Relaxed structures: amorphous Co71P18Mo6B5

A learned potential made each cell by melting and quenching, and DFT then relaxed it at 0 K.

A cell of the glass, with its volume free (5 B, 71 Co, 6 Mo and 18 P atoms), relaxed in r2SCAN:
100
Lattice="10.31 0 0 0 10.31 0 0 0 10.31" pbc="T T T"
P 9.362 6.748 0.144
P 10.015 0.773 0.186
Co 5.433 9.541 0.434
Co 10.071 8.866 0.513
Co 1.756 4.764 0.825
Co 1.819 0.141 0.879
B 2.463 6.763 0.883
B 6.352 7.556 0.935
P 7.134 4.118 0.987
Mo 4.584 4.24 1.097
Co 4.524 7.039 1.239
Co 2.714 2.267 1.256
Co 7.783 10.181 1.254
Co 9.052 2.231 1.48
Co 9.204 4.884 1.534
Co 6.448 2.092 1.577
Co 0.543 6.803 1.863
P 0.631 3.234 2.044
Mo 8.272 7.701 2.084
Co 4.492 0.608 2.221
Co 6.598 5.894 2.201
Co 3.247 8.851 2.307
P 1.012 8.863 2.384
Co 9.826 0.152 2.519
Co 2.931 5.923 2.538
Co 5.906 8.856 2.628
B 2.667 0.567 2.785
B 7.989 1.677 3.06
P 4.893 2.658 3.096
Co 2.73 3.621 3.085
Co 0.706 5.028 3.432
Co 7.026 3.554 3.506
Co 1.263 1.69 3.554
Co 4.799 4.77 3.552
P 7.88 9.642 3.601
Co 4.667 7.167 3.683
Co 9.472 3.022 3.763
Co 8.589 5.78 3.823
Co 6.232 0.902 3.905
Co 1.887 7.388 3.916
Co 9.788 8.373 4.015
B 6.523 5.472 4.163
Co 4.329 9.424 4.389
Co 1.885 9.787 4.362
Co 6.913 7.478 4.527
P 3.035 5.412 4.706
Co 9.784 0.422 4.819
Mo 3.588 1.552 4.799
P 0.263 6.586 5.044
Co 1.735 3.532 5.228
Co 5.487 3.273 5.45
Mo 7.839 2.056 5.501
Co 9.813 4.704 5.631
Co 5.195 5.873 5.676
Co 3.278 7.586 5.687
Co 7.404 9.79 5.742
P 10.139 2.501 5.85
Co 7.418 4.86 5.868
P 5.405 0.301 6.035
Co 8.728 7.208 6.09
Co 1.318 1.026 6.331
Mo 0.883 8.621 6.333
Co 5.355 8.374 6.563
Co 3.178 9.851 6.566
P 3.262 3.086 6.784
Co 2.883 5.271 6.921
Co 9.339 10.106 7.023
P 6.726 3.294 7.327
Co 0.629 6.251 7.257
Co 8.928 3.436 7.457
P 7.632 8.493 7.54
Co 4.817 1.782 7.596
Co 1.106 3.476 7.58
P 8.755 5.579 7.593
P 4.545 6.515 7.631
Co 6.768 6.512 7.669
Co 5.024 4.414 7.846
Co 2.762 7.821 7.991
Co 7.635 1.517 8.105
Co 6.206 9.963 8.241
Co 10.112 1.557 8.309
Co 9.592 7.85 8.408
Co 2.37 1.459 8.553
Mo 1.14 9.595 8.703
Co 3.899 9.947 8.75
P 1.701 5.057 8.884
Co 5.174 7.862 9.204
Co 8.61 10.009 9.209
Co 3.31 3.446 9.344
Co 9.905 4.965 9.307
Co 6.049 3.081 9.51
Co 3.541 5.959 9.588
Co 1.183 7.031 9.718
Co 8.524 3.133 9.779
Co 7.571 8.011 9.823
Co 6.045 5.716 9.948
P 6.666 0.959 9.996
Co 0.8 2.707 10.111
Co 4.406 1.417 10.205
Co 3.034 8.501 10.289

A cell of the glass, with its volume free (5 B, 71 Co, 6 Mo and 18 P atoms), relaxed in r2SCAN:
100
Lattice="10.2871 0 0 0 10.2871 0 0 0 10.2871" pbc="T T T"
Co 9.92 8.204 0.058
Co 10.14 4.21 0.276
P 4.92 1.391 0.419
Co 1.361 6.491 0.5
B 9.234 6.387 0.688
P 8.763 9.924 0.841
Co 4.797 4.267 0.901
P 1.396 2.069 1.022
Co 8.188 2.849 0.961
P 5.485 8.062 1.043
Co 2.283 4.277 1.137
Co 0.739 10.218 1.156
B 6.777 4.157 1.312
Co 6.392 6.14 1.406
Co 3.521 2.319 1.939
Co 4.014 6.311 1.866
Co 6.108 2.246 1.978
Co 2.112 8.204 2.037
Mo 3.883 9.904 1.995
Co 6.598 9.949 1.955
Co 8.523 5.108 2.242
Mo 8.099 7.864 2.189
P 0.492 4.929 2.325
Co 10.014 2.868 2.387
Co 10.274 7.041 2.54
B 3.704 4.429 2.781
Co 9.039 0.27 3.003
Co 1.435 1.229 3.085
Co 5.772 4.339 3.106
P 0.636 9.308 3.148
Co 5.494 7.968 3.155
Co 2.209 6.002 3.282
Co 1.96 3.575 3.464
Co 7.767 3.073 3.633
P 6.973 0.937 3.687
P 6.62 6.224 3.673
P 3.444 7.799 3.823
P 3.462 1.283 3.871
Co 2.523 9.627 4.312
Co 5.091 10.125 4.281
Co 7.281 8.947 4.391
P 9.855 2.081 4.457
Co 4.496 6.016 4.496
Co 8.531 6.321 4.505
Co 10.139 4.288 4.554
P 0.473 6.502 4.599
Co 9.547 8.468 4.66
Mo 4.136 3.4 4.774
Co 0.379 0.211 5.035
Co 6.289 2.082 5.473
Co 1.63 2.409 5.491
Co 6.503 4.758 5.507
Co 2.261 5.047 5.496
Co 8.278 0.501 5.552
Co 6.183 7.393 5.773
Co 1.809 7.708 5.835
Co 8.496 2.951 6.011
Co 4.094 8.649 6.002
Co 3.94 1.165 6.149
P 8.624 5.043 6.287
P 4.476 5.142 6.545
Co 6.019 10.167 6.491
Co 9.803 6.834 6.646
Co 2.015 9.99 6.619
Co 10.092 9.244 6.899
Co 7.794 8.729 6.961
Co 0.312 4.057 7.066
Mo 10.041 1.441 7.205
Co 2.745 3.422 7.244
Co 5.15 3.164 7.347
P 1.402 5.986 7.323
Co 7.38 1.553 7.72
Co 7.16 4.121 7.731
Co 7.597 6.484 7.714
Co 3.453 6.764 7.677
P 2.678 1.333 7.974
Co 5.524 8.12 7.984
Co 1.202 7.923 8.327
Co 3.437 9.252 8.295
Co 5.013 1.058 8.4
B 9.256 7.962 8.358
B 6.737 9.863 8.492
Co 9.001 3.257 8.712
Co 8.778 9.938 8.845
Co 0.902 0.021 8.86
Mo 5.507 5.594 8.898
Co 1.669 4.785 9.045
Co 9.808 6.049 9.009
Co 1.237 2.54 9.118
Co 3.728 3.053 9.452
Co 6.263 3.076 9.65
Mo 7.381 7.884 9.755
Co 5.24 9.621 9.948
Co 7.85 5.051 10.034
P 3.398 5.565 10.001
Co 2.894 0.767 10.127
Co 7.126 0.935 10.1
Co 3.687 7.696 10.123
Co 9.666 1.509 10.156
P 1.894 8.853 10.238

A cell of the glass, with its volume free (5 B, 71 Co, 6 Mo and 18 P atoms), relaxed in r2SCAN:
100
Lattice="10.291 0 0 0 10.291 0 0 0 10.291" pbc="T T T"
P 4.116 6.514 0.043
Co 10.001 0.388 0.061
B 9.505 2.583 0.128
Co 6.359 6.223 0.138
Co 2.14 0.601 0.517
Co 0.083 4.532 0.513
P 1.083 8.849 0.501
Co 7.82 9.777 0.51
Co 7.892 3.864 0.565
Co 5.384 8.669 0.607
Co 4.193 2.176 1.037
Co 4.792 4.522 1.022
P 8.562 5.952 1.091
Co 6.127 0.864 1.186
Co 3.061 8.011 1.412
Co 0.392 2.308 1.672
Co 8.469 1.62 1.763
Co 2.41 3.439 1.764
Co 2.806 5.792 1.882
Co 7.511 7.811 1.897
P 9.452 9.464 1.983
Co 3.949 0.017 2.149
Mo 0.233 6.955 2.086
Co 6.473 2.982 2.423
Co 6.812 5.338 2.373
Co 5.098 7.002 2.438
P 2.051 1.236 2.643
P 0.779 4.629 2.628
Co 8.956 4.049 2.737
P 5.799 9.236 2.693
Co 1.541 9.364 2.659
Co 4.8 4.729 3.299
Co 7.773 10.068 3.259
Co 10.163 0.637 3.584
Co 5.775 1.053 3.633
Mo 3.85 2.496 3.689
Co 8.3 6.47 3.674
Co 3.754 8.721 3.824
Co 1.881 7.175 3.935
Co 9.837 8.489 3.935
Co 8.277 2.219 4.035
Co 2.449 4.747 3.965
Co 0.916 2.8 4.077
Co 6.507 8.145 4.47
Co 0.005 5.46 4.568
Co 4.075 6.55 4.573
B 1.414 8.985 4.658
Co 2.463 0.435 4.769
Co 6.242 3.196 4.917
P 8.272 4.474 4.884
Co 6.398 5.748 5.116
P 8.292 9.483 5.269
Co 4.152 4.331 5.505
B 0.583 7.552 5.536
Co 4.78 10.049 5.482
Co 6.945 0.954 5.638
P 9.953 1.645 5.564
P 2.459 2.953 5.632
Co 8.775 7.383 5.794
Co 0.127 9.761 6.005
Mo 1.851 5.766 6.199
P 5.109 7.939 6.163
Co 4.426 1.969 6.296
Mo 2.638 8.3 6.428
Co 8.339 2.844 6.502
Co 0.546 3.414 6.619
P 5.841 4.294 6.895
Co 9.267 5.281 6.877
Co 4.446 6.071 6.937
Co 6.895 9.029 6.953
B 5.64 0.659 7.215
Co 2.124 1.413 7.24
Co 2.894 3.886 7.622
Co 6.825 6.201 7.59
P 7.771 0.838 7.67
Co 3.924 10.135 7.738
Co 9.969 1.334 7.809
Co 0.534 7.472 7.777
B 7.677 4.375 7.917
Co 6.332 2.534 7.996
P 8.622 7.436 7.951
P 1.092 9.874 7.989
Co 9.083 9.5 8.384
Co 0.818 5.05 8.519
Co 2.835 6.42 8.451
Co 4.874 7.856 8.535
Co 9.306 3.508 8.663
Mo 3.958 2.053 8.926
Co 4.935 4.631 8.889
Co 6.078 0.033 9.069
Co 8.64 5.717 9.239
Co 2.502 8.739 9.174
Mo 1.314 2.505 9.377
Co 7.118 8.109 9.353
Co 7.875 1.653 9.698
Co 2.711 4.49 9.984
P 4.033 10.125 10.032
P 6.023 2.894 10.197
Co 1.343 6.687 10.179
Co 9.408 7.942 10.257

A cell of the glass, with its volume free (5 B, 71 Co, 6 Mo and 18 P atoms), relaxed in r2SCAN:
100
Lattice="10.3095 0 0 0 10.3095 0 0 0 10.3095" pbc="T T T"
Co 3.089 8.609 0.011
P 6.299 0.632 0.054
Mo 10.306 1.151 0.503
Co 5.034 2.628 0.473
Co 4.171 0.336 0.602
Co 2.52 2.306 0.582
Co 4.45 5.244 0.688
Mo 0.606 8.561 0.725
Co 6.437 8.8 0.773
Co 7.687 2.966 0.889
Co 8.569 7.166 0.933
Co 0.133 3.585 1.031
P 4.595 7.445 1.228
Co 7.942 0.58 1.526
Co 2.342 4.478 1.553
Co 2.056 0.093 1.697
P 6.095 4.262 1.793
Co 2.329 6.863 1.807
Co 8.38 4.936 1.88
Co 6.475 6.462 1.875
P 8.324 8.876 2.222
Co 5.62 0.296 2.474
P 3.599 1.389 2.529
Co 0.457 5.514 2.48
Co 9.223 2.367 2.643
Co 3.659 8.822 2.583
Co 10.097 0.024 2.723
Co 1.389 2.367 2.721
Co 4.151 3.501 2.661
Co 10.161 7.815 2.946
B 1.474 8.958 2.906
Co 6.735 2.299 2.971
Co 6.135 8.439 3.228
Mo 4.417 6.207 3.339
Co 7.916 6.95 3.773
Co 7.686 0.18 3.855
Co 6.728 4.688 3.864
Co 2.329 4.95 3.935
P 9.068 4.92 3.853
Co 2.738 0.027 4.203
Co 2.097 7.429 4.155
Co 4.725 1.608 4.369
P 0.333 1.342 4.467
B 5.631 10.11 4.52
Co 2.529 2.48 4.807
B 6.129 2.97 4.849
Mo 8.446 2.76 4.938
Co 4.492 4.208 4.891
Co 4.486 8.332 4.865
Co 0.671 9.312 4.89
Co 10.165 6.627 4.994
Co 0.417 4.202 5.093
P 8.973 8.451 5.1
Co 5.963 6.442 5.373
Co 6.868 8.858 5.568
B 1.515 5.819 5.74
Co 8.233 5.392 5.846
Co 8.998 0.292 5.852
Co 6.63 1.208 5.854
Co 3.376 6.394 5.945
P 2.642 8.801 5.918
Co 0.487 2.113 6.496
Co 2.48 4.132 6.483
Co 4.573 2.568 6.639
Co 6.621 3.843 6.619
Mo 4.519 10.303 6.598
P 9.495 3.835 6.892
P 4.616 4.916 6.936
Co 1.127 7.616 6.946
P 2.582 1.799 6.965
Co 8.441 7.41 7.014
Co 8.324 2.059 7.359
P 5.858 8.132 7.405
Co 0.608 5.356 7.534
Co 1.833 10.133 7.485
Co 6.367 6.02 7.74
Co 3.539 8.067 7.828
P 9.899 8.955 7.874
Mo 7.527 9.938 7.857
Co 5.993 1.59 8.302
Co 8.483 5.173 8.272
Co 10.057 0.692 8.395
Co 3.197 5.516 8.543
Co 1.823 3.222 8.703
Co 3.67 1.509 8.825
P 7.256 3.376 8.924
Co 5.134 3.998 8.851
Co 5.131 9.543 9.024
Co 9.857 3.224 9.079
Co 9.932 7.125 9.06
P 1.857 7.226 9.105
Co 7.425 7.557 9.185
Co 5.079 7.066 9.468
Co 8.151 1.419 9.569
P 2.025 0.231 9.734
B 3.307 3.939 9.938
Co 1.237 5.29 9.965
Co 8.77 9.379 10.032
Co 6.882 5.268 10.117
P 9.375 5.287 10.265
